Relaxed structures: amorphous As18Ge17Te33Se32

A learned potential made each cell by melting and quenching, and DFT then relaxed it at 0 K.

A cell of the glass, with its volume free (18 As, 17 Ge, 32 Se and 33 Te atoms), relaxed in r2SCAN+rVV10:
100
Lattice="14.8401 0 0 0 14.8401 0 0 0 14.8401" pbc="T T T"
Ge 3.212 11.436 0.138
As 10.828 3.167 0.171
Ge 14.757 13.048 0.225
Se 14.248 0.55 0.27
Se 10.055 9.003 0.941
As 7.474 4.318 0.999
Se 10.585 14.39 1.001
Se 2.12 9.595 1.228
Se 8.836 2.442 1.398
Se 5.492 3.03 1.391
Ge 10.753 6.831 1.579
Se 13.09 6.709 1.809
As 4.497 12.818 1.772
Ge 12.504 0.675 1.92
Te 12.523 3.262 2.176
Se 7.487 11.458 2.163
Te 2.542 14.512 2.349
Se 6.641 7.767 2.408
Ge 8.406 9.325 2.627
Te 0.555 12.649 2.717
Te 3.977 5.499 2.866
As 3.706 9.531 3.037
Ge 7.629 5.708 3.127
Se 12.42 11.091 3.059
Se 9.94 6.057 3.651
Te 3.073 3.199 4.045
Se 12.924 0.089 4.212
Ge 8.143 11.867 4.449
Se 9.567 13.779 4.397
Te 2.801 7.577 4.535
As 3.447 11.6 4.495
Ge 11.744 12.883 4.508
Te 5.409 14.227 4.592
Se 9.201 9.751 4.833
Te 6.041 2.231 4.97
Te 0.539 5.408 4.981
As 13.569 10.123 4.977
Se 12.309 8.1 5.327
Te 6.41 5.282 5.492
Te 14.365 3.016 5.939
Se 5.07 10.605 5.96
Te 1.398 12.117 6.172
As 6.563 12.505 6.234
As 14.228 7.258 6.548
Se 2.784 0.753 6.582
As 8.214 1.29 6.597
Se 9.696 3.16 6.635
Te 12.397 11.762 6.745
Ge 4.624 2.141 7.244
Te 9.217 7.064 7.176
Ge 1.502 2.521 7.612
As 8.126 4.729 7.552
Se 3.347 4.038 7.94
As 1.941 9.366 7.95
Te 13.109 5.606 8.232
Te 13.217 0.635 8.414
Te 2.782 12.96 8.392
Te 6.652 1.354 8.714
Te 9.509 12.793 8.699
Se 2.469 7.124 8.776
As 8.992 10.185 8.788
Ge 11.022 6.915 9.046
Se 14.618 9.557 9.022
As 14.833 2.461 9.545
Te 5.266 8.482 9.787
As 2.976 10.748 9.777
Te 5.948 5.792 9.98
Te 11.256 9.427 9.983
Te 13.142 13.621 10.417
As 0.913 6.999 10.666
Se 10.336 5.669 10.909
Te 7.574 9.534 10.885
As 0.823 10.569 11.021
Te 6.303 13.241 11.121
Ge 8.881 13.55 11.099
Te 3.678 0.523 11.283
Se 2.123 4.986 11.324
Te 9.709 1.143 11.394
Te 1.038 1.239 11.575
Te 5.412 2.647 11.89
As 12.152 0.534 12.135
Ge 10.337 7.841 12.225
Se 1.861 8.675 12.152
Te 6.907 5.812 12.537
Te 12.977 8.376 12.771
Se 9.79 12.168 12.813
Se 13.521 4.369 13.224
Se 4.615 10.532 13.277
Ge 1.054 4.547 13.407
As 6.475 12.07 13.491
Se 1.734 12.672 13.573
Ge 11.466 13.622 13.737
Se 4.772 5.981 13.969
Ge 4.449 3.611 14.127
Se 12.98 11.83 14.068
Ge 13.714 6.494 14.342
Se 10.192 5.461 14.537
Te 5.55 14.217 14.678
Te 2.156 2.65 14.78
Se 1.205 6.454 14.816

A cell of the glass, with its volume free (18 As, 17 Ge, 32 Se and 33 Te atoms), relaxed in r2SCAN+rVV10:
100
Lattice="14.7578 0 0 0 14.7578 0 0 0 14.7578" pbc="T T T"
Ge 4.221 9.381 0.108
Se 1.619 2.677 0.357
As 5.231 1.55 0.468
As 3.62 7.115 0.825
Ge 14.25 1.73 0.932
Te 0.641 10.449 1.033
Se 11.772 6.868 1.065
As 7.47 2.286 1.195
Se 14.524 14.154 1.248
Te 6.543 4.741 1.379
Se 6.11 10.122 1.396
Ge 10.434 8.842 1.499
Se 12.105 10.572 1.614
Se 3.637 13.304 2.121
Se 0.155 6.453 2.35
As 2.613 3.445 2.378
Se 10.619 0.727 2.456
Se 7.485 13.439 2.587
Ge 5.557 12.003 2.719
Se 13.387 2.861 2.837
Ge 2.293 7.383 2.924
As 4.644 0.402 3.251
Ge 0.481 4.282 3.288
Te 1.991 9.93 3.4
Te 8.797 8.906 3.515
Te 9.928 4.46 3.75
As 2.503 1.494 3.934
Te 10.812 13.328 3.963
Te 7.227 4.802 4.098
As 3.839 6.032 4.398
As 10.198 1.922 4.496
Se 12.396 7.425 4.595
As 7.803 1.432 4.713
Te 14.746 13.081 4.818
As 7.996 13.694 4.974
Te 4.988 11.371 5.175
As 12.784 14.691 5.256
Ge 10.562 8.725 5.405
Se 3.841 2.594 5.635
Te 14.354 8.737 5.618
Se 0.307 4.361 5.663
Te 5.208 14.036 5.746
Ge 2.613 4.634 6.026
Te 4.898 7.65 6.163
Te 11.526 11.004 6.277
Te 1.234 0.082 6.714
Te 11.383 4.638 6.92
Se 2.051 10.279 7.108
Te 7.732 2.356 7.169
Se 9.419 7.636 7.216
Se 12.153 14.011 7.513
As 10.347 2.294 7.712
Te 7.727 9.558 7.708
Se 9.017 13.475 8.111
Te 14.091 7.652 8.191
Ge 9.706 11.183 8.16
Ge 2.978 5.075 8.428
As 2.358 12.256 8.546
Ge 14.292 14.143 8.547
As 3.947 7.308 8.589
Ge 1.766 8.502 8.672
Se 5.839 12.044 8.766
Se 2.754 0.828 9.184
Te 4.658 3.338 9.364
Se 0.81 4.85 9.486
Te 12.119 4.88 9.64
Se 0.27 12.202 9.725
As 11.246 8.245 9.841
Ge 7.453 13.368 9.905
Se 13.769 1.145 10.051
Te 10.072 3.056 10.204
Se 10.909 10.701 10.155
Te 3.973 11.109 10.325
Te 6.494 5.19 10.36
Se 6.775 0.8 10.512
Se 9.116 7.398 10.774
Ge 1.232 1.343 10.876
Se 1.593 9.15 10.985
Te 1.371 3.823 11.734
As 3.171 7.371 11.771
Te 8.67 12.69 12.08
Te 12.632 8.127 12.154
Te 5.344 8.709 12.583
Ge 7.426 0.132 12.724
Se 1.699 14.601 12.711
As 12.253 0.083 12.842
Ge 10.22 7.482 12.837
Te 4.617 2.546 12.875
Te 5.376 5.207 12.938
Se 14.061 11.548 13.159
Ge 14.388 13.875 13.621
Te 8.788 2.118 13.703
Se 12.707 2.172 13.899
Te 1.647 7.013 13.899
As 11.773 11.261 14.031
Te 8.919 9.281 14.221
Se 5.702 14.184 14.207
Se 2.694 11.1 14.322
Te 10.232 5.433 14.434
Se 11.056 13.533 14.564

A cell of the glass, with its volume free (18 As, 17 Ge, 32 Se and 33 Te atoms), relaxed in r2SCAN+rVV10:
100
Lattice="14.6956 0 0 0 14.6956 0 0 0 14.6956" pbc="T T T"
As 3.979 6.802 0.108
Ge 0.577 10.118 0.29
Se 14.054 12.162 0.263
As 3.335 12.682 0.408
Se 1.507 0.856 0.555
Te 13.588 8.412 1.247
Te 13.838 4.042 1.344
Te 11.523 2.562 1.421
Te 2.799 10.454 1.615
Se 5.112 7.332 2.146
Te 8.381 0.198 2.24
Te 3.971 3.276 2.283
Te 7.811 4.098 2.406
Se 10.645 7.236 2.651
Se 8.025 9.968 2.937
Te 12.078 14.454 2.869
Ge 5.548 5.209 3.125
Se 1.692 5.838 3.074
Se 11.952 11.789 3.096
As 5.892 0.157 3.182
Se 5.503 12.489 3.202
Te 1.371 13.161 3.512
Ge 9.546 5.429 3.783
Te 14.348 9.161 3.828
Ge 9.409 8.555 4.218
Te 14.437 0.5 4.322
As 14.479 6.582 4.42
Se 11.149 3.822 4.574
Ge 7.244 11.524 4.551
Ge 2.647 5.281 5.162
Ge 10.972 11.768 5.204
Te 3.398 9.57 5.282
Se 5.007 5.718 5.412
Se 8.348 6.751 5.369
Se 8.89 13.013 5.477
As 6.446 0.128 5.63
Te 2.336 2.701 5.678
Te 1.377 11.454 5.842
Se 6.87 2.448 5.919
Se 10.469 9.611 6.051
Ge 5.532 10.746 6.229
Se 1.133 6.575 6.459
Te 4.049 14.496 6.634
Se 10.504 0.828 6.801
Ge 11.304 4.589 6.822
Se 11.985 6.856 6.815
Te 12.824 12.759 6.826
Ge 8.674 2.228 7.43
Se 9.108 4.533 7.771
Te 6.818 8.949 7.765
As 4.346 12.199 7.859
Te 13.238 3.372 8.046
Ge 2.663 2.778 8.271
As 4.564 7.599 8.325
As 12.692 10.909 8.672
Se 1.035 1.175 8.991
Ge 10.147 14.567 8.995
As 12.286 7.214 9.136
Te 0.62 10.633 9.063
Se 2.299 4.932 9.247
Se 5.978 5.894 9.273
Se 4.736 2.392 9.37
Te 6.384 12.677 9.428
Se 8.207 1.203 9.532
Te 9.678 12.066 9.552
Te 0.86 7.972 9.655
As 13.04 4.928 10.127
Te 9.835 7.341 10.054
Te 4.012 9.402 10.214
As 6.576 10.204 10.201
Se 12.18 14.687 10.221
As 4.358 4.528 10.494
As 12.067 12.314 10.697
Te 10.904 3.575 10.78
As 1.494 1.282 11.373
Te 0.875 13.442 11.553
Se 14.065 2.214 12.214
As 14.654 7.879 12.199
Se 12.732 9.367 12.184
Se 4.624 14.557 12.221
Ge 10.88 7.824 12.376
Te 8.157 5.365 12.62
Te 9.179 1.014 12.809
Se 1.483 9.601 12.827
Te 4.454 12.055 12.789
Te 5.729 7.846 13.154
As 10.41 4.143 13.32
Se 2.171 4.197 13.287
Se 11.93 6.052 13.548
Se 5.934 2.939 13.551
Se 9.252 8.928 13.715
Te 7.687 12.046 13.811
Te 10.481 11.9 14.029
Ge 1.169 13.461 14.134
Ge 0.471 2.765 14.225
As 5.176 0.784 14.4
As 7.843 7.07 14.546
Ge 7.502 14.579 14.487
Te 11.159 14.618 14.48
Ge 4.176 4.283 14.596

A cell of the glass, with its volume free (18 As, 17 Ge, 32 Se and 33 Te atoms), relaxed in r2SCAN+rVV10:
100
Lattice="14.6942 0 0 0 14.6942 0 0 0 14.6942" pbc="T T T"
Se 9.322 4.559 0.411
Te 5.197 11.456 0.549
Te 5.659 3.544 0.677
Ge 11.51 3.856 0.817
Se 11.636 1.467 0.869
Se 3.449 0.028 0.982
Te 0.644 2.574 1.219
As 9.182 13.633 1.191
Se 2.368 5.663 1.263
Ge 2.271 8.039 1.335
Te 10.092 6.968 1.428
Te 14.498 8.775 1.749
As 5.813 7.718 1.809
Te 7.913 11.322 1.839
Ge 4.614 5.545 2.039
Se 0.186 13.223 2.064
Ge 1.529 0.459 2.342
As 4.424 13.115 2.41
Te 11.224 9.587 2.584
As 1.943 11.878 2.928
Se 12.221 4.69 2.961
Te 11.06 13.341 2.951
Te 6.855 0.319 3.131
As 11.066 1.297 3.222
Te 3.926 8.853 3.18
Ge 14.003 3.186 3.393
Te 8.106 3.456 3.429
As 0.69 9.879 3.918
Se 8.309 5.908 4.124
Se 13.199 1.194 4.413
Se 4.449 4.977 4.368
Se 7.484 11.181 4.376
Se 1.059 4.071 4.748
Te 2.271 0.577 4.827
Te 13.272 11.156 4.775
Se 13.649 7.19 5.027
Te 9.961 8.81 5.05
Ge 7.776 13.465 5.102
As 5.768 1.434 5.312
As 2.331 12.693 5.26
Ge 6.336 5.934 5.475
As 7.945 2.441 5.885
Ge 11.596 7.192 6.249
Ge 0.003 5.506 6.333
As 0.101 12.747 6.322
Te 10.156 13.802 6.297
Se 6.074 8.119 6.357
Se 10.886 4.916 6.579
Se 5.978 14.073 6.596
Te 1.9 6.983 7.311
Te 6.811 4.228 7.401
Ge 8.341 8.105 7.385
Te 0.026 10.473 7.622
Ge 12.912 4.44 7.721
Se 13.157 2.098 8.037
Se 8.524 10.472 8.105
As 10.995 10.559 8.104
Se 3.504 5.188 8.186
Se 2.691 14.357 8.245
Te 11.78 8.122 8.678
Te 9.19 14.14 8.824
Te 9.186 2.232 9.003
Se 5.602 12.019 9.514
Se 8.033 6.879 9.562
Se 13.907 13.924 9.72
Ge 4.385 13.999 9.866
Ge 1.321 0.224 10.137
Se 4.494 8.456 10.065
Te 1.373 10.649 10.096
Se 5.384 1.457 10.173
Te 12.863 5.212 10.244
Ge 3.845 6.165 10.339
Ge 13.438 2.663 10.353
Se 1.109 2.49 10.783
Te 11.446 11.034 10.762
As 0.399 7.632 10.861
Ge 13.921 11.88 11.022
As 6.699 8.087 11.124
As 8.066 10.184 11.245
Te 5.708 4.766 11.592
Te 9.644 2.617 11.702
Se 1.987 6.044 11.811
As 6.138 11.661 11.9
Te 11.959 1.203 11.957
Te 2.86 13.918 12.096
Te 10.282 7.042 12.17
Te 7.66 13.828 12.179
Ge 4.578 1.418 12.416
Se 14.316 8.411 12.819
As 4.004 3.728 13.296
Se 14.213 12.678 13.251
Te 8.767 8.905 13.558
Te 10.313 12.603 13.738
Se 6.251 0.391 13.844
As 2.92 8.753 13.789
Se 12.992 4.989 13.99
As 11.976 7.204 14.208
Se 5.246 8.155 14.179
Se 2.711 11.104 14.223
Te 12.571 11.238 14.631

A cell of the glass, with its volume free (18 As, 17 Ge, 32 Se and 33 Te atoms), relaxed in r2SCAN+rVV10:
100
Lattice="14.8079 0 0 0 14.8079 0 0 0 14.8079" pbc="T T T"
Se 5.307 0.567 0.378
Te 4.208 3.988 0.421
Te 11.36 8.728 0.383
Se 11.126 0.366 0.467
Te 11.927 4.444 0.481
Te 1.282 9.661 0.824
As 0.636 5.423 1.241
Se 9.309 5.33 1.349
As 3.649 7.536 1.442
Te 5.852 5.911 1.615
Te 8.117 12.938 1.644
Se 11.551 12.21 1.835
Se 0.838 3.106 1.934
Te 5.077 11.373 2.066
As 9.912 7.6 2.304
Te 7.601 8.713 2.38
Ge 2.537 11.285 2.47
Te 2.011 13.812 2.53
As 10.311 14.157 2.557
Te 7.313 2.268 2.917
Se 13.387 8.263 3.091
Ge 0.908 8.616 3.201
As 4.594 13.746 3.21
Ge 9.275 3.909 3.309
Te 2.244 6.354 3.425
Se 11.382 2.787 3.482
As 13.25 12.109 3.497
Se 3.901 2.043 4.231
Te 0.172 3.41 4.381
Se 1.848 10.283 4.569
As 12.914 6.696 4.897
Te 12.633 14.058 4.969
Ge 6.073 1.805 5.232
As 11.913 10.53 5.157
Se 9.323 5.093 5.381
Se 4.315 13.244 5.556
As 10.998 8.152 5.682
Te 7.879 10.079 5.749
Te 9.833 12.09 5.716
Ge 10.852 3.287 5.759
Ge 2.181 2.455 5.866
Te 6.641 14.13 5.964
Se 9.77 1.282 6.469
Se 1.147 0.415 6.607
Te 0.064 7.098 6.56
Se 13.457 11.051 6.875
Se 6.471 3.356 7.009
Se 12.662 3.954 7.115
Te 2.829 4.513 7.269
Ge 13.542 8.904 7.86
Se 11.283 8.066 8.004
Ge 8.271 2.16 8.11
Ge 7.346 9.845 8.304
As 12.837 1.887 8.384
Se 5.037 10.401 8.68
Se 7.494 7.468 8.762
Te 11.36 13.578 8.807
Ge 1.329 0.436 8.99
Se 7.495 0.267 9.29
Te 4.407 3.514 9.406
Te 0.178 2.67 9.713
Te 9.371 3.84 9.719
Se 0.012 9.692 9.673
As 10.789 11.185 9.69
Se 8.328 11.389 9.829
Te 3.709 14.586 9.819
Se 0.11 13.399 9.948
Se 13.663 5.928 10.203
As 11.667 2.631 10.438
Te 2.871 7.028 10.532
Ge 0.392 7.66 10.824
As 5.181 11.405 10.869
Ge 7.669 7.735 11.106
Te 11.2 0.187 11.24
Se 10.046 8.163 11.263
Ge 2.075 13.141 11.29
As 8.198 1.171 11.439
Te 2.616 4.403 11.383
Te 2.819 10.638 11.708
Te 5.959 2.669 12.128
Ge 6.501 9.683 12.121
Te 11.655 11.599 12.145
Se 7.03 5.857 12.36
Se 7.629 13.824 12.447
Ge 13.205 6.051 12.536
As 4.665 0.525 12.842
Te 10.705 5.626 13.049
Se 14.325 8.102 13.03
Ge 10.127 9.705 13.101
Se 2.304 1.363 13.378
Te 13.936 1.156 13.569
Se 8.025 10.635 13.684
As 2.244 13.795 13.676
Se 14.239 4.257 13.814
Se 5.053 8.646 13.786
Te 14.51 13.377 14.222
As 7.005 7.407 14.464
As 2.607 5.956 14.562
Te 9.216 1.945 14.698
Ge 7.53 14.707 14.673

A cell of the glass, with its volume free (18 As, 17 Ge, 32 Se and 33 Te atoms), relaxed in r2SCAN+rVV10:
100
Lattice="14.6745 0 0 0 14.6745 0 0 0 14.6745" pbc="T T T"
Se 7.065 3.872 0.054
Te 0.257 5.667 0.05
Se 14.046 12.403 0.267
As 8.367 12.41 0.437
As 0.293 1.726 0.731
As 11.227 10.08 0.924
As 4.514 5.847 0.995
Se 2.807 13.674 1.154
Te 3.303 3.483 1.288
Te 9.877 6.837 1.407
As 11.934 12.466 1.383
Ge 0.492 14.065 1.593
Te 11.95 4.967 1.837
Te 10.245 1.777 1.95
Se 7.452 9.079 1.951
Te 2.535 7.305 2.078
Ge 5.307 10.115 2.126
Te 5.244 1.842 2.386
Se 12.862 9.383 2.568
Te 14.372 3.065 2.901
Te 6.07 5.953 3.108
Se 5.671 12.25 3.185
Te 8.387 0.233 3.266
Ge 3.353 12.704 3.258
As 10.214 3.893 3.531
Se 2.093 10.687 3.505
As 3.816 8.976 3.713
Se 14.367 13.245 3.707
Se 9.482 11.185 3.874
Ge 5.536 3.667 4.183
As 12.861 1.485 4.433
Ge 11.453 9.938 4.41
Se 10.797 7.757 5.044
Te 9.934 13.468 5.047
Se 3.107 14.32 4.996
Te 0.372 8.251 5.073
Se 11.556 3.249 5.42
Se 3.494 3.568 5.424
Se 7.41 3.5 5.623
As 3.309 5.956 5.588
Se 7.083 8.477 5.573
As 0.865 13.817 5.742
Te 0.691 5.702 5.98
Se 12.598 11.229 6.043
Te 0.019 1.587 6.368
Ge 9.164 8.245 6.69
Se 6.27 0.145 6.9
Ge 13.956 9.554 7.082
Te 4.189 10.415 7.172
As 6.142 2.532 7.412
Ge 5.61 8.291 7.44
As 8.574 14.646 7.487
Se 9.199 6.149 7.787
Se 4.378 6.274 7.751
Se 9.403 10.281 7.898
Se 12.147 14.367 8.055
Se 0.706 11.074 8.236
Te 2.941 0.884 8.36
As 2.303 9.334 8.595
Te 12.737 7.942 8.718
Se 11.76 3.718 8.82
Te 8.277 2.769 8.992
Te 14.151 4.682 9.107
As 8.313 13.148 9.25
Ge 12.459 1.548 9.551
Se 6.595 8.542 9.587
Ge 10.89 9.539 9.608
Te 3.076 3.278 9.724
Ge 8.257 6.876 9.824
Ge 10.653 13.546 9.777
Te 1.947 13.433 10.257
As 0.053 1.83 10.494
Te 6.838 4.603 10.555
Te 5.628 0.403 10.678
Te 1.237 6.825 10.911
Ge 3.151 9.9 10.904
Te 11.832 11.551 10.978
Se 10.795 0.872 11.127
Se 5.115 11.183 11.068
Se 9.884 7.965 11.191
As 13.842 3.861 11.617
Se 3.545 7.668 11.743
Te 4.088 2.248 12.112
As 7.772 0.504 12.211
Ge 3.818 13.023 12.214
Te 1.425 11.228 12.276
Te 14.431 14.629 12.308
As 1.361 4.732 12.449
Ge 7.924 3.106 12.646
Se 9.973 4.384 12.743
Se 6.923 7.175 13.198
Se 8.581 10.804 13.286
Te 12.55 9.145 13.499
Te 12.806 1.605 13.993
Ge 8.574 5.676 14.225
Ge 7.03 9.312 14.275
Te 10.451 13.78 14.296
Te 6.567 14.169 14.285
Te 0.341 8.444 14.519
Se 4.835 10.26 14.464
